Relaxed point defects in SbTe2Se6 (C2/m)

Each is one defect in a periodic cell, named by the atoms that it adds and removes. Nearby atoms may have rearranged, and its site needn't be the most stable one. Unless it was free, the lattice is the bulk crystal's, which may come from another functional.

One Sb vacancy (Sb5Se36Te12), relaxed in r2SCAN+rVV10:
53
Lattice="0 11.6335 0 -6.6774 -5.8168 -7.6729 -3.5653 23.267 14.9262" pbc="T T T"
Te -4.599 0.052 -4.996
Se -5.065 9.782 -3.254
Se -4.958 1.902 -3.166
Se -4.938 5.847 -3.109
Te -2.421 5.764 -2.4
Se -7.937 3.85 -2.2
Se -7.925 7.738 -2.2
Se -7.941 11.635 -2.178
Se -2.83 3.869 -0.661
Se -2.741 7.633 -0.53
Se -2.536 11.664 -0.507
Se -0.194 11.622 0.218
Se -5.73 13.544 0.341
Se -5.731 5.794 0.366
Se -5.721 9.67 0.354
Se -0.588 9.828 1.74
Se -0.509 6.057 2.011
Te -6.247 7.746 2.309
Te -6.25 11.624 2.304
Te -6.228 15.496 2.3
Se -3.518 7.769 2.904
Se -3.496 11.626 2.915
Se -3.484 15.479 2.891
Se -6.74 13.541 4.288
Se -6.758 17.418 4.284
Se -6.76 21.315 4.28
Te -4.019 9.679 4.879
Te -4.005 13.554 4.873
Te -4.019 17.432 4.897
Se -9.73 19.467 5.278
Se -9.709 23.125 5.602
Se -4.528 15.513 6.817
Se -4.524 19.358 6.825
Se -4.522 23.267 6.847
Sb -10.184 21.183 7.291
Sb -1.792 11.624 7.411
Sb -1.78 15.498 7.42
Sb -1.779 19.369 7.42
Se -7.571 25.337 7.743
Se -7.486 21.256 7.784
Se -7.47 17.45 7.869
Se -2.312 21.314 9.349
Se -2.323 25.177 9.342
Se -2.314 17.452 9.381
Te -7.966 19.417 9.649
Te -7.912 27.167 9.704
Se -5.476 19.466 10.291
Se -5.307 27.069 10.318
Se -5.175 23.199 10.485
Te -5.706 21.349 12.332
Te -5.648 25.199 12.335
Se -3.14 20.923 12.696
Sb -3.56 31.026 14.886
